Relaxed structures from a DFT study of Tc on Hf's site in HfO2 (P21/c)

They can include metastable forms and reference structures, such as a clean host or a free molecule. Learned potentials proposed many of the starting structures, and made any amorphous part.

A periodic cell (Hf47O96Tc, charge +1, net moment 2 μB), relaxed in HSE06:
144
Lattice="-4.2463 10.3485 -5.2284 4.2463 10.3485 5.2284 11.134 -5.1742 -5.2284" pbc="T T T"
Hf 7.782 7.534 -8.92
O 6.261 6.367 -7.85
O 6.735 3.981 -7.684
O 6.686 9.075 -7.72
O 8.527 1.71 -7.042
O 8.494 6.806 -7.024
O 3.408 6.876 -7.048
Hf 5.13 2.82 -6.75
Hf -0.014 7.976 -6.755
Hf 5.104 7.986 -6.752
Hf 7.338 0.217 -6.307
Hf 2.214 5.389 -6.312
Tc 7.331 5.404 -6.289
Hf 2.211 10.569 -6.321
Hf 7.341 10.562 -6.315
O 8.925 4.346 -6.071
O 9.053 -0.876 -6.023
O 3.927 4.285 -6.01
O 9.041 9.445 -6.014
O -1.206 9.463 -6.02
O 3.925 9.473 -6.026
O 5.825 6.466 -5.384
O 10.882 -3.845 -5.304
O 10.897 1.331 -5.345
O 5.776 1.364 -5.333
O 0.647 6.503 -5.336
O 10.884 6.497 -5.346
O 0.641 11.679 -5.343
O 5.774 11.68 -5.342
O 10.894 11.67 -5.348
O 6.298 3.905 -5.15
O 1.118 9.021 -5.115
O 6.224 9.007 -5.11
O 8.059 6.063 -4.555
O 8.09 0.879 -4.428
O 2.981 6.075 -4.442
O -2.163 11.232 -4.435
O 2.963 11.243 -4.442
O 8.087 11.224 -4.434
Hf 9.804 -0.218 -4.144
Hf 4.669 4.954 -4.143
Hf 9.798 4.975 -4.145
Hf -0.45 10.137 -4.144
Hf 4.665 10.145 -4.139
Hf 9.803 10.138 -4.141
Hf 9.807 15.3 -4.137
Hf 6.912 2.379 -3.702
Hf 12.018 2.369 -3.702
Hf 12.031 7.547 -3.698
Hf 1.774 7.552 -3.7
Hf 6.893 7.57 -3.7
Hf 1.773 12.725 -3.7
Hf 6.91 12.719 -3.693
Hf 12.04 12.719 -3.703
O 8.637 -1.732 -3.412
O 3.484 3.472 -3.406
O 8.612 3.494 -3.421
O -1.633 8.639 -3.409
O 8.614 8.633 -3.415
O 3.482 8.655 -3.402
O -1.657 13.792 -3.382
O 3.48 13.83 -3.397
O 8.65 13.803 -3.404
O 5.331 6.44 -2.752
O 5.333 1.258 -2.728
O 10.454 1.252 -2.731
O 0.185 6.448 -2.72
O 10.444 6.425 -2.743
O 0.2 11.607 -2.727
O 5.337 11.607 -2.726
O 10.465 11.625 -2.728
O 5.333 16.778 -2.728
O 5.808 -1.259 -2.499
O 0.672 3.925 -2.497
O 5.804 3.917 -2.513
O 10.931 3.919 -2.504
O 0.675 9.094 -2.496
O 5.811 9.088 -2.499
O 10.922 9.098 -2.497
O 0.661 14.258 -2.491
O 5.811 14.264 -2.497
O 7.673 6.84 -1.871
O 2.518 1.701 -1.82
O 7.653 1.71 -1.834
O 12.769 1.698 -1.826
O 2.521 6.871 -1.825
O 12.764 6.883 -1.813
O 2.524 12.048 -1.822
O 7.662 12.057 -1.816
O 2.524 17.219 -1.826
Hf -0.897 2.802 -1.52
Hf 4.23 2.798 -1.527
Hf 9.364 2.803 -1.526
Hf -0.906 7.968 -1.546
Hf 4.228 7.975 -1.525
Hf 9.361 7.976 -1.528
Hf -0.895 13.14 -1.509
Hf 4.235 13.154 -1.523
Hf 1.333 0.212 -1.08
Hf 1.333 5.388 -1.083
Hf 6.462 5.385 -1.092
Hf 11.593 5.383 -1.081
Hf 1.337 10.568 -1.094
Hf 6.465 10.57 -1.083
Hf 1.334 15.735 -1.091
O 3.038 4.28 -0.78
O 8.172 4.283 -0.789
O 13.303 4.286 -0.786
O 3.029 9.453 -0.784
O 8.17 9.456 -0.792
O 3.041 14.635 -0.783
O 4.889 6.497 -0.123
O 10.028 6.508 -0.117
O 4.884 11.678 -0.108
O 0.238 3.834 0.121
O 5.363 3.844 0.115
O 10.497 3.844 0.119
O 0.148 9.022 0.095
O 5.357 9.017 0.115
O 10.493 9.027 0.118
O 0.231 14.182 0.114
O 5.364 14.194 0.119
O 0.234 19.359 0.127
O 2.075 6.049 0.801
O 12.345 6.048 0.807
O 7.219 6.073 0.772
O 2.066 11.223 0.795
O 7.208 11.233 0.793
O 2.077 16.406 0.795
Hf 3.784 4.95 1.091
Hf 8.92 4.958 1.088
Hf 3.788 10.131 1.092
Hf 8.917 10.134 1.093
Hf 3.791 15.307 1.09
Hf 6.021 7.545 1.524
Hf 11.147 7.544 1.527
Hf 6.016 12.719 1.531
O 2.59 8.644 1.82
O 7.73 8.649 1.826
O 2.603 13.816 1.827
O 4.449 6.427 2.492
O 4.44 11.605 2.515
O 4.915 9.09 2.733
Hf 3.349 7.969 3.698

A periodic cell (Hf47O96Tc, net moment 3 μB), relaxed in HSE06:
144
Lattice="-4.2463 10.3485 -5.2284 4.2463 10.3485 5.2284 11.134 -5.1742 -5.2284" pbc="T T T"
Hf 7.778 7.555 -8.922
O 6.144 6.453 -7.958
O 6.682 3.947 -7.732
O 6.644 9.054 -7.689
O 3.381 6.875 -7.056
O 8.522 6.878 -7.063
O 8.53 1.709 -7.046
Tc 5.024 7.889 -6.948
Hf 5.114 2.816 -6.759
Hf -0.017 7.976 -6.75
Hf 7.344 0.222 -6.315
Hf 2.196 5.367 -6.302
Hf 7.316 5.429 -6.304
Hf 2.265 10.527 -6.327
Hf 7.319 10.535 -6.289
O 4.003 9.375 -6.055
O 9.048 -0.888 -6.001
O 3.926 4.309 -6.026
O 9.038 4.305 -6.024
O -1.204 9.463 -6.022
O 9.066 9.47 -6.023
O 5.757 6.613 -5.377
O 0.668 11.658 -5.358
O 10.896 -3.838 -5.335
O 5.777 1.345 -5.343
O 10.891 1.329 -5.335
O 0.633 6.501 -5.344
O 10.893 6.507 -5.349
O 5.771 11.701 -5.342
O 10.91 11.68 -5.346
O 6.236 3.874 -5.113
O 1.123 9.011 -5.118
O 6.375 9.153 -4.966
O 2.991 11.203 -4.473
O 8.087 0.877 -4.429
O 2.946 6.05 -4.435
O 8.069 6.065 -4.435
O -2.166 11.235 -4.434
O 8.128 11.275 -4.441
Hf 9.785 15.303 -4.151
Hf 9.808 -0.197 -4.13
Hf 4.668 4.982 -4.144
Hf 9.786 4.964 -4.149
Hf -0.451 10.135 -4.148
Hf 4.712 10.093 -4.145
Hf 9.806 10.144 -4.146
Hf 6.898 2.38 -3.702
Hf 12.032 2.368 -3.691
Hf 1.776 7.548 -3.699
Hf 6.895 7.586 -3.714
Hf 12.026 7.55 -3.702
Hf 1.786 12.692 -3.723
Hf 6.902 12.716 -3.704
Hf 12.031 12.728 -3.702
O 8.586 -1.709 -3.402
O 3.496 3.476 -3.41
O 8.612 3.469 -3.412
O -1.637 8.646 -3.408
O 3.485 8.64 -3.398
O 8.639 8.645 -3.404
O -1.652 13.826 -3.407
O 3.488 13.797 -3.418
O 8.603 13.834 -3.4
O 5.344 1.246 -2.73
O 10.461 1.247 -2.725
O 0.2 6.432 -2.724
O 5.331 6.431 -2.737
O 10.456 6.433 -2.732
O 0.205 11.605 -2.741
O 5.342 11.588 -2.729
O 10.461 11.621 -2.729
O 5.328 16.767 -2.73
O 5.81 -1.274 -2.504
O 0.677 3.916 -2.489
O 5.811 3.914 -2.499
O 10.927 3.917 -2.5
O 0.677 9.093 -2.499
O 5.791 9.076 -2.454
O 10.945 9.102 -2.496
O 0.681 14.257 -2.507
O 5.793 14.257 -2.494
O 2.528 1.702 -1.82
O 7.664 1.687 -1.834
O 12.773 1.7 -1.822
O 2.518 6.873 -1.821
O 7.648 6.889 -1.817
O 12.775 6.877 -1.822
O 2.528 12.031 -1.841
O 7.65 12.062 -1.814
O 2.524 17.224 -1.821
Hf -0.899 2.804 -1.52
Hf 4.246 2.795 -1.527
Hf 9.366 2.801 -1.526
Hf -0.9 7.988 -1.522
Hf 4.227 7.975 -1.515
Hf 9.354 7.985 -1.537
Hf 4.229 13.137 -1.53
Hf -0.892 13.155 -1.532
Hf 1.331 0.216 -1.084
Hf 1.337 5.39 -1.083
Hf 6.465 5.397 -1.098
Hf 11.581 5.389 -1.093
Hf 1.332 10.56 -1.085
Hf 6.459 10.567 -1.083
Hf 1.336 15.731 -1.09
O 3.048 4.285 -0.794
O 8.171 4.287 -0.798
O 13.291 4.292 -0.793
O 3.038 9.46 -0.78
O 8.177 9.479 -0.794
O 3.048 14.63 -0.793
O 4.893 6.5 -0.117
O 10.002 6.505 -0.118
O 4.889 11.682 -0.11
O 5.366 3.83 0.112
O 0.235 3.854 0.135
O 10.492 3.854 0.118
O 0.228 9.019 0.116
O 5.36 9.02 0.133
O 10.488 9.019 0.114
O 0.246 14.193 0.111
O 5.368 14.194 0.12
O 0.23 19.369 0.117
O 7.204 6.049 0.795
O 2.087 6.06 0.79
O 12.324 6.07 0.787
O 2.082 11.24 0.789
O 7.208 11.233 0.8
O 2.082 16.405 0.794
Hf 8.908 4.944 1.085
Hf 3.8 4.953 1.083
Hf 3.792 10.134 1.095
Hf 8.917 10.139 1.088
Hf 3.789 15.311 1.093
Hf 6.02 7.545 1.53
Hf 11.091 7.53 1.499
Hf 6.025 12.724 1.536
O 2.602 8.648 1.826
O 7.739 8.64 1.819
O 2.605 13.822 1.83
O 4.451 6.427 2.497
O 4.451 11.607 2.507
O 4.922 9.089 2.737
Hf 3.344 7.966 3.702

A periodic cell (Hf47O96Tc, charge -1, net moment 2 μB), relaxed in HSE06:
144
Lattice="-4.2463 10.3485 -5.2284 4.2463 10.3485 5.2284 11.134 -5.1742 -5.2284" pbc="T T T"
Hf 7.78 7.545 -8.932
O 6.205 6.431 -7.958
O 6.682 3.915 -7.725
O 6.686 9.083 -7.727
O 8.528 6.874 -7.061
O 8.529 1.708 -7.041
O 3.391 6.884 -7.045
Hf 5.115 2.8 -6.753
Hf -0.007 7.981 -6.756
Hf 5.105 7.984 -6.758
Hf 7.34 0.211 -6.317
Hf 2.209 5.388 -6.309
Hf 7.318 5.407 -6.313
Hf 2.221 10.584 -6.331
Hf 7.341 10.573 -6.322
O 9.051 -0.887 -6.026
O 3.921 4.289 -6.022
O 9.048 4.292 -6.046
O -1.198 9.468 -6.023
O 3.927 9.482 -6.033
O 9.045 9.455 -6.014
O 5.731 6.511 -5.355
O 10.877 6.523 -5.365
O 10.899 -3.845 -5.344
O 5.779 1.334 -5.349
O 10.885 1.324 -5.339
O 0.639 6.506 -5.338
O 0.644 11.681 -5.349
O 5.78 11.691 -5.346
O 10.902 11.676 -5.342
O 6.24 3.852 -5.119
O 1.123 9.021 -5.121
O 6.236 9.022 -5.115
O 8.025 6.086 -4.454
O 8.093 0.88 -4.439
O 2.954 6.049 -4.429
O -2.163 11.23 -4.437
O 2.962 11.241 -4.444
O 8.091 11.233 -4.434
Tc 9.738 5.033 -4.321
Hf 9.805 -0.216 -4.141
Hf 4.674 4.962 -4.14
Hf -0.451 10.13 -4.143
Hf 4.673 10.143 -4.147
Hf 9.801 10.124 -4.14
Hf 9.799 15.303 -4.144
Hf 6.961 2.411 -3.7
Hf 11.996 2.412 -3.693
Hf 1.771 7.548 -3.704
Hf 11.991 7.494 -3.694
Hf 6.894 7.551 -3.701
Hf 1.77 12.721 -3.696
Hf 6.897 12.72 -3.702
Hf 12.033 12.721 -3.695
O 8.613 -1.71 -3.414
O 3.484 3.47 -3.409
O 8.644 3.519 -3.405
O -1.635 8.641 -3.403
O 3.489 8.643 -3.421
O 8.611 8.644 -3.403
O -1.645 13.821 -3.416
O 3.477 13.821 -3.396
O 8.613 13.813 -3.406
O 10.456 1.237 -2.731
O 5.343 1.271 -2.735
O 0.201 6.427 -2.724
O 5.317 6.435 -2.73
O 10.452 6.381 -2.709
O 0.201 11.601 -2.735
O 5.327 11.61 -2.731
O 10.46 11.598 -2.73
O 5.327 16.782 -2.722
O 5.809 -1.248 -2.503
O 0.671 3.913 -2.496
O 5.802 3.927 -2.499
O 0.683 9.088 -2.514
O 5.797 9.104 -2.496
O 10.93 9.077 -2.498
O 0.672 14.267 -2.497
O 5.797 14.265 -2.481
O 11.057 3.796 -2.368
O 2.523 1.705 -1.819
O 7.664 1.72 -1.834
O 12.813 1.664 -1.831
O 2.517 6.887 -1.823
O 7.63 6.893 -1.812
O 12.779 6.856 -1.824
O 2.516 12.052 -1.821
O 7.648 12.052 -1.819
O 2.525 17.23 -1.813
Hf -0.907 2.796 -1.535
Hf 4.239 2.803 -1.532
Hf 9.383 2.847 -1.549
Hf 9.366 7.948 -1.535
Hf -0.878 7.974 -1.51
Hf 4.232 7.98 -1.53
Hf 4.225 13.144 -1.521
Hf -0.9 13.158 -1.53
Hf 1.333 0.213 -1.086
Hf 1.333 5.394 -1.079
Hf 6.464 5.392 -1.087
Hf 11.577 5.359 -1.102
Hf 1.316 10.549 -1.074
Hf 6.47 10.559 -1.084
Hf 1.333 15.735 -1.083
O 3.047 4.297 -0.802
O 8.167 4.299 -0.775
O 13.324 4.29 -0.787
O 3.06 9.479 -0.805
O 8.182 9.465 -0.793
O 3.046 14.641 -0.789
O 4.887 6.509 -0.117
O 10.012 6.502 -0.103
O 4.898 11.678 -0.114
O 0.236 3.842 0.114
O 5.359 3.845 0.116
O 0.292 9.012 0.082
O 5.37 9.018 0.118
O 10.498 9.014 0.113
O 0.236 14.186 0.118
O 5.358 14.19 0.125
O 0.252 19.364 0.121
O 10.477 3.86 0.155
O 2.075 6.064 0.788
O 7.201 6.06 0.8
O 12.336 6.05 0.797
O 2.085 11.228 0.785
O 7.215 11.231 0.797
O 2.08 16.401 0.801
Hf 3.781 4.971 1.083
Hf 8.913 4.96 1.1
Hf 3.791 10.129 1.084
Hf 8.936 10.142 1.084
Hf 3.781 15.293 1.099
Hf 11.149 7.537 1.52
Hf 6.025 7.551 1.531
Hf 6.021 12.718 1.53
O 2.623 8.634 1.815
O 7.74 8.648 1.821
O 2.59 13.803 1.819
O 4.462 6.428 2.498
O 4.452 11.6 2.497
O 4.932 9.091 2.732
Hf 3.352 7.969 3.697

A periodic cell (Hf47O96Tc, charge +1, net moment 2 μB), relaxed in DD-r2SCAN (22% exact exchange):
144
Lattice="-4.2408 10.328 -5.2028 4.2408 10.328 5.2028 11.0645 -5.164 -5.2028" pbc="T T T"
Hf 7.719 7.524 -8.879
O 6.203 6.353 -7.81
O 6.688 3.975 -7.652
O 6.639 9.06 -7.688
O 8.452 1.727 -6.991
O 8.423 6.813 -6.976
O 3.359 6.884 -6.996
Hf 5.087 2.81 -6.718
Hf -0.03 7.957 -6.722
Hf 5.062 7.969 -6.719
Hf 7.285 0.213 -6.279
Hf 2.185 5.376 -6.283
Tc 7.276 5.394 -6.26
Hf 2.182 10.546 -6.291
Hf 7.287 10.538 -6.285
O 8.881 4.352 -6.057
O 9.007 -0.853 -6.012
O 3.907 4.298 -6.001
O 8.994 9.446 -6.003
O -1.202 9.464 -6.009
O 3.905 9.476 -6.016
O 5.774 6.457 -5.353
O 10.809 -3.833 -5.275
O 10.823 1.332 -5.315
O 5.728 1.362 -5.303
O 0.624 6.493 -5.306
O 10.811 6.487 -5.316
O 10.82 11.65 -5.318
O 0.618 11.659 -5.313
O 5.725 11.66 -5.312
O 6.26 3.894 -5.129
O 1.106 9.002 -5.095
O 6.188 8.988 -5.092
O 7.997 6.035 -4.518
O 8.025 0.857 -4.389
O 2.94 6.043 -4.403
O -2.178 11.192 -4.399
O 2.923 11.201 -4.403
O 8.023 11.183 -4.396
Hf 9.748 -0.214 -4.124
Hf 4.637 4.947 -4.123
Hf 9.743 4.968 -4.126
Hf -0.457 10.121 -4.124
Hf 4.634 10.129 -4.119
Hf 9.746 10.122 -4.121
Hf 9.749 15.273 -4.118
Hf 6.867 2.378 -3.685
Hf 11.949 2.369 -3.685
Hf 1.754 7.541 -3.683
Hf 11.961 7.536 -3.681
Hf 6.85 7.559 -3.684
Hf 1.754 12.703 -3.683
Hf 6.865 12.698 -3.677
Hf 11.97 12.697 -3.686
O 8.602 -1.75 -3.415
O 3.473 3.446 -3.409
O 8.574 3.469 -3.422
O -1.621 8.604 -3.41
O 3.471 8.618 -3.406
O 8.578 8.597 -3.416
O -1.644 13.75 -3.383
O 3.469 13.784 -3.398
O 8.615 13.755 -3.406
O 10.391 1.248 -2.714
O 5.294 1.254 -2.711
O 0.172 6.433 -2.703
O 5.293 6.426 -2.735
O 10.381 6.411 -2.725
O 0.186 11.583 -2.71
O 5.298 11.583 -2.708
O 10.401 11.599 -2.711
O 5.295 16.744 -2.711
O 5.781 -1.254 -2.493
O 0.67 3.919 -2.491
O 5.776 3.912 -2.506
O 10.878 3.914 -2.498
O 0.672 9.079 -2.489
O 5.783 9.073 -2.492
O 10.871 9.081 -2.491
O 0.659 14.233 -2.485
O 5.784 14.238 -2.491
O 2.488 1.718 -1.795
O 7.598 1.727 -1.808
O 12.689 1.715 -1.8
O 7.619 6.845 -1.846
O 2.491 6.878 -1.8
O 12.684 6.891 -1.787
O 2.493 12.046 -1.796
O 7.607 12.053 -1.791
O 2.494 17.206 -1.8
Hf -0.894 2.794 -1.514
Hf 4.208 2.79 -1.52
Hf 9.317 2.795 -1.519
Hf -0.904 7.951 -1.538
Hf 4.207 7.957 -1.519
Hf 9.316 7.957 -1.521
Hf -0.891 13.112 -1.504
Hf 4.213 13.125 -1.516
Hf 1.324 0.209 -1.076
Hf 1.323 5.375 -1.079
Hf 6.427 5.372 -1.087
Hf 11.533 5.37 -1.078
Hf 1.327 10.544 -1.09
Hf 6.43 10.546 -1.079
Hf 1.324 15.702 -1.087
O 3.036 4.292 -0.796
O 8.145 4.294 -0.803
O 13.251 4.299 -0.801
O 3.03 9.456 -0.8
O 8.143 9.457 -0.807
O 3.04 14.627 -0.798
O 4.86 6.487 -0.118
O 9.974 6.497 -0.112
O 4.855 11.658 -0.104
O 0.245 3.826 0.114
O 5.345 3.836 0.109
O 10.454 3.834 0.112
O 0.159 9.005 0.089
O 5.34 8.998 0.109
O 10.45 9.007 0.112
O 0.239 14.153 0.107
O 5.347 14.165 0.112
O 0.241 19.32 0.121
O 2.054 6.019 0.813
O 7.174 6.042 0.786
O 12.274 6.016 0.82
O 2.046 11.181 0.809
O 7.163 11.192 0.806
O 2.056 16.354 0.808
Hf 3.772 4.945 1.085
Hf 8.883 4.952 1.081
Hf 3.776 10.115 1.086
Hf 8.881 10.117 1.086
Hf 3.779 15.281 1.085
Hf 5.996 7.535 1.516
Hf 11.097 7.532 1.518
Hf 5.991 12.697 1.522
O 2.599 8.607 1.792
O 7.714 8.613 1.799
O 2.611 13.769 1.799
O 4.43 6.413 2.485
O 4.421 11.581 2.506
O 4.907 9.074 2.714
Hf 3.347 7.951 3.68

A periodic cell (Hf47O96Tc, net moment 3 μB), relaxed in DD-r2SCAN (22% exact exchange):
144
Lattice="-4.2408 10.328 -5.2028 4.2408 10.328 5.2028 11.0645 -5.164 -5.2028" pbc="T T T"
Hf 7.711 7.544 -8.878
O 6.087 6.436 -7.913
O 6.633 3.94 -7.698
O 6.597 9.041 -7.658
O 8.452 1.725 -6.993
O 3.329 6.88 -7.006
O 8.446 6.885 -7.01
Tc 4.978 7.875 -6.908
Hf 5.07 2.807 -6.724
Hf -0.037 7.958 -6.716
Hf 7.286 0.219 -6.284
Hf 2.164 5.354 -6.272
Hf 7.26 5.414 -6.274
Hf 2.229 10.507 -6.295
Hf 7.264 10.513 -6.261
O 8.998 -0.867 -5.987
O 3.903 4.322 -6.014
O 8.989 4.316 -6.011
O 3.969 9.376 -6.036
O -1.203 9.466 -6.009
O 9.016 9.472 -6.012
O 10.819 -3.827 -5.303
O 5.724 1.344 -5.311
O 10.814 1.329 -5.304
O 0.608 6.491 -5.312
O 10.817 6.497 -5.317
O 5.705 6.596 -5.341
O 0.639 11.639 -5.325
O 5.719 11.678 -5.31
O 10.833 11.66 -5.314
O 6.196 3.862 -5.093
O 1.107 8.993 -5.097
O 6.326 9.125 -4.956
O 8.02 0.857 -4.39
O 2.905 6.021 -4.395
O 8.001 6.033 -4.394
O -2.184 11.193 -4.394
O 2.948 11.166 -4.433
O 8.06 11.233 -4.401
Hf 9.748 -0.193 -4.109
Hf 4.635 4.977 -4.124
Hf 9.727 4.958 -4.127
Hf -0.461 10.119 -4.126
Hf 4.676 10.078 -4.124
Hf 9.746 10.128 -4.124
Hf 9.726 15.277 -4.13
Hf 6.851 2.379 -3.684
Hf 11.96 2.369 -3.674
Hf 1.753 7.538 -3.68
Hf 11.953 7.539 -3.683
Hf 6.846 7.573 -3.696
Hf 1.763 12.673 -3.704
Hf 6.854 12.695 -3.685
Hf 11.958 12.707 -3.684
O 8.544 -1.72 -3.399
O 8.573 3.442 -3.412
O 3.481 3.451 -3.411
O -1.627 8.609 -3.408
O 3.469 8.607 -3.395
O 8.597 8.609 -3.405
O -1.64 13.779 -3.408
O 3.474 13.753 -3.417
O 8.564 13.788 -3.4
O 5.301 1.243 -2.71
O 10.394 1.244 -2.706
O 0.183 6.418 -2.706
O 5.288 6.418 -2.716
O 10.389 6.419 -2.713
O 0.188 11.581 -2.721
O 5.299 11.565 -2.71
O 10.393 11.596 -2.709
O 5.287 16.734 -2.711
O 5.778 -1.267 -2.496
O 0.671 3.912 -2.482
O 5.78 3.911 -2.492
O 10.871 3.913 -2.492
O 0.67 9.078 -2.491
O 10.888 9.087 -2.489
O 0.676 14.232 -2.499
O 5.763 14.232 -2.486
O 5.761 9.062 -2.449
O 2.495 1.721 -1.793
O 7.606 1.704 -1.806
O 12.69 1.718 -1.795
O 2.485 6.881 -1.793
O 7.589 6.895 -1.79
O 12.692 6.884 -1.795
O 2.495 12.029 -1.813
O 7.591 12.059 -1.786
O 2.491 17.211 -1.794
Hf -0.899 2.796 -1.512
Hf 4.221 2.788 -1.519
Hf 9.316 2.793 -1.518
Hf -0.899 7.969 -1.514
Hf 4.202 7.957 -1.507
Hf 9.304 7.966 -1.529
Hf -0.892 13.126 -1.523
Hf 4.205 13.109 -1.521
Hf 1.318 0.214 -1.078
Hf 1.324 5.377 -1.078
Hf 6.427 5.383 -1.092
Hf 11.518 5.377 -1.087
Hf 1.319 10.537 -1.079
Hf 6.421 10.543 -1.077
Hf 1.324 15.698 -1.085
O 3.043 4.298 -0.807
O 8.141 4.299 -0.81
O 13.237 4.304 -0.806
O 3.034 9.462 -0.792
O 8.147 9.481 -0.808
O 3.044 14.622 -0.807
O 4.861 6.491 -0.11
O 9.945 6.495 -0.112
O 4.857 11.662 -0.103
O 0.239 3.844 0.129
O 5.345 3.823 0.106
O 10.446 3.845 0.113
O 0.233 9.001 0.112
O 5.339 9.002 0.127
O 10.442 9 0.109
O 0.25 14.163 0.106
O 5.346 14.165 0.115
O 0.234 19.329 0.111
O 2.063 6.028 0.805
O 7.155 6.018 0.809
O 12.253 6.041 0.801
O 2.059 11.199 0.804
O 7.159 11.191 0.815
O 2.059 16.354 0.808
Hf 3.784 4.948 1.079
Hf 8.868 4.939 1.08
Hf 3.777 10.119 1.091
Hf 8.877 10.124 1.084
Hf 3.774 15.284 1.089
Hf 5.992 7.535 1.522
Hf 11.038 7.52 1.493
Hf 5.997 12.704 1.529
O 2.608 8.612 1.8
O 7.719 8.604 1.793
O 2.609 13.776 1.804
O 4.428 6.413 2.491
O 4.429 11.583 2.5
O 4.911 9.075 2.719
Hf 3.339 7.949 3.685

A periodic cell (Hf47O96Tc, charge -1, net moment 2 μB), relaxed in DD-r2SCAN (22% exact exchange):
144
Lattice="-4.2408 10.328 -5.2028 4.2408 10.328 5.2028 11.0645 -5.164 -5.2028" pbc="T T T"
Hf 7.714 7.532 -8.889
O 6.144 6.416 -7.913
O 6.633 3.909 -7.692
O 6.637 9.067 -7.694
O 8.453 1.723 -6.989
O 3.339 6.89 -6.992
O 8.452 6.878 -7.01
Hf 5.071 2.791 -6.719
Hf -0.026 7.961 -6.722
Hf 5.061 7.964 -6.724
Hf 7.284 0.208 -6.286
Hf 2.178 5.374 -6.278
Hf 7.261 5.393 -6.283
Hf 7.284 10.547 -6.29
Hf 2.189 10.558 -6.3
O 9.003 -0.865 -6.013
O 3.898 4.3 -6.01
O 8.999 4.301 -6.033
O -1.196 9.469 -6.011
O 3.904 9.481 -6.02
O 8.996 9.455 -6.001
O 10.823 -3.836 -5.312
O 5.727 1.332 -5.318
O 10.81 1.322 -5.308
O 0.613 6.495 -5.306
O 5.68 6.5 -5.323
O 10.807 6.517 -5.335
O 0.619 11.659 -5.317
O 5.728 11.669 -5.314
O 10.826 11.655 -5.31
O 6.2 3.841 -5.098
O 1.108 9 -5.101
O 6.197 9.001 -5.094
O 8.025 0.858 -4.398
O 2.912 6.017 -4.389
O 7.957 6.055 -4.417
O -2.18 11.187 -4.398
O 2.92 11.197 -4.403
O 8.023 11.189 -4.393
Tc 9.68 5.021 -4.297
Hf 9.746 -0.213 -4.119
Hf 4.64 4.954 -4.119
Hf -0.46 10.113 -4.122
Hf 4.64 10.126 -4.126
Hf 9.742 10.107 -4.118
Hf 9.739 15.275 -4.124
Hf 6.91 2.407 -3.681
Hf 11.927 2.407 -3.676
Hf 1.75 7.536 -3.686
Hf 6.847 7.538 -3.683
Hf 11.921 7.485 -3.677
Hf 1.748 12.698 -3.678
Hf 6.85 12.698 -3.683
Hf 11.961 12.699 -3.677
O 8.574 -1.727 -3.414
O 3.47 3.442 -3.41
O 8.597 3.493 -3.399
O -1.624 8.604 -3.404
O 3.475 8.605 -3.421
O 8.573 8.605 -3.404
O -1.633 13.774 -3.418
O 3.464 13.773 -3.396
O 8.575 13.765 -3.407
O 10.39 1.233 -2.712
O 5.3 1.264 -2.716
O 0.185 6.412 -2.705
O 5.276 6.42 -2.711
O 10.388 6.368 -2.69
O 0.186 11.576 -2.718
O 5.286 11.584 -2.712
O 10.394 11.573 -2.711
O 5.286 16.746 -2.703
O 5.779 -1.245 -2.496
O 0.667 3.907 -2.489
O 5.77 3.92 -2.491
O 0.677 9.073 -2.506
O 5.767 9.088 -2.488
O 10.875 9.062 -2.491
O 0.668 14.241 -2.49
O 5.768 14.238 -2.474
O 10.996 3.795 -2.367
O 2.49 1.722 -1.792
O 7.606 1.732 -1.807
O 12.731 1.679 -1.803
O 2.485 6.893 -1.796
O 7.574 6.896 -1.786
O 12.697 6.864 -1.796
O 2.484 12.048 -1.793
O 7.59 12.048 -1.791
O 2.492 17.215 -1.786
Hf -0.906 2.787 -1.526
Hf 4.215 2.794 -1.524
Hf 9.332 2.837 -1.54
Hf 9.317 7.928 -1.527
Hf -0.876 7.954 -1.503
Hf 4.208 7.961 -1.522
Hf -0.898 13.128 -1.522
Hf 4.202 13.114 -1.513
Hf 1.321 0.209 -1.081
Hf 11.514 5.346 -1.097
Hf 1.322 5.379 -1.074
Hf 6.426 5.377 -1.081
Hf 1.305 10.526 -1.068
Hf 6.433 10.534 -1.079
Hf 1.321 15.7 -1.077
O 3.044 4.308 -0.816
O 8.136 4.307 -0.786
O 13.268 4.301 -0.801
O 3.056 9.48 -0.818
O 8.153 9.465 -0.807
O 3.042 14.632 -0.802
O 4.856 6.498 -0.111
O 9.956 6.49 -0.097
O 4.867 11.656 -0.108
O 0.241 3.832 0.109
O 5.339 3.835 0.111
O 10.432 3.849 0.149
O 0.299 8.988 0.076
O 5.35 8.997 0.112
O 10.453 8.993 0.108
O 0.242 14.159 0.114
O 5.338 14.16 0.12
O 0.256 19.323 0.116
O 2.054 6.03 0.802
O 7.153 6.027 0.814
O 12.263 6.018 0.811
O 2.064 11.186 0.8
O 7.167 11.187 0.812
O 2.058 16.349 0.815
Hf 3.768 4.963 1.078
Hf 8.874 4.952 1.096
Hf 3.777 10.112 1.079
Hf 8.896 10.123 1.079
Hf 3.768 15.267 1.094
Hf 5.997 7.538 1.523
Hf 11.096 7.525 1.513
Hf 5.994 12.695 1.522
O 2.629 8.596 1.789
O 7.721 8.609 1.795
O 2.597 13.757 1.793
O 4.44 6.413 2.491
O 4.43 11.575 2.491
O 4.922 9.075 2.714
Hf 3.348 7.95 3.68
